Relaxed structures from a DFT study of one Sb atom on free-standing monolayer 1H-MoSe2 with a vacancy of one Mo and all its six Se neighbours

They can include metastable forms and reference structures, such as a clean host or a free molecule. Learned potentials proposed many of the starting structures, and made any amorphous part.

A slab (Mo26SbSe48, net moment 1 μB), relaxed in r2SCAN+rVV10:
75
Lattice="14.8664 8.5831 0 -14.8664 8.5831 0 0 0 17" pbc="T T F"
Se -3.043 1.757 6.843
Se 3.062 1.769 6.85
Se -1.599 4.602 6.857
Se 1.585 4.592 6.858
Se -4.923 4.713 6.857
Se 4.92 4.716 6.854
Se -8.285 4.783 6.853
Se 8.285 4.787 6.853
Se -6.639 7.636 6.858
Se -3.291 7.598 6.858
Se -0.003 7.598 6.853
Se 3.286 7.59 6.859
Se 6.64 7.634 6.858
Se -10.078 7.666 6.861
Se 10.081 7.668 6.857
Se -8.32 10.491 6.857
Se -4.93 10.525 6.859
Se -1.625 10.547 6.854
Se 1.62 10.543 6.858
Se 4.934 10.515 6.858
Se 8.323 10.49 6.857
Se -3.185 13.497 6.858
Se 3.189 13.478 6.861
Se -0.001 13.629 6.85
Sb -0.069 0.04 8.499
Mo -1.385 2.697 8.5
Mo 1.379 2.683 8.5
Mo -4.844 2.797 8.5
Mo 4.848 2.805 8.5
Mo -3.266 5.649 8.5
Mo -0.005 5.646 8.5
Mo 3.26 5.64 8.5
Mo -6.606 5.708 8.5
Mo 6.604 5.707 8.5
Mo -9.975 5.759 8.5
Mo 9.974 5.765 8.5
Mo 11.839 8.435 8.5
Mo -11.821 8.454 8.5
Mo -8.338 8.587 8.5
Mo -4.954 8.587 8.5
Mo -1.64 8.594 8.5
Mo 1.636 8.589 8.5
Mo 4.953 8.58 8.5
Mo 8.341 8.587 8.5
Mo -6.62 11.455 8.5
Mo -3.255 11.522 8.5
Mo 3.261 11.511 8.5
Mo 6.62 11.45 8.5
Mo -0.005 11.565 8.5
Mo -1.634 14.628 8.5
Mo 1.634 14.592 8.5
Se -1.599 4.602 10.143
Se 1.585 4.592 10.142
Se -4.923 4.713 10.143
Se 4.92 4.716 10.146
Se -8.285 4.783 10.147
Se 8.285 4.787 10.147
Se -6.639 7.636 10.142
Se -3.291 7.598 10.142
Se -0.003 7.598 10.147
Se 3.286 7.59 10.141
Se 6.64 7.634 10.142
Se -10.078 7.666 10.14
Se 10.081 7.668 10.143
Se -8.32 10.491 10.142
Se -4.93 10.525 10.141
Se -1.625 10.547 10.146
Se 1.62 10.543 10.143
Se 4.934 10.515 10.142
Se 8.323 10.49 10.143
Se -3.185 13.497 10.142
Se 3.189 13.478 10.14
Se -0.001 13.629 10.15
Se -3.043 1.757 10.157
Se 3.062 1.769 10.15
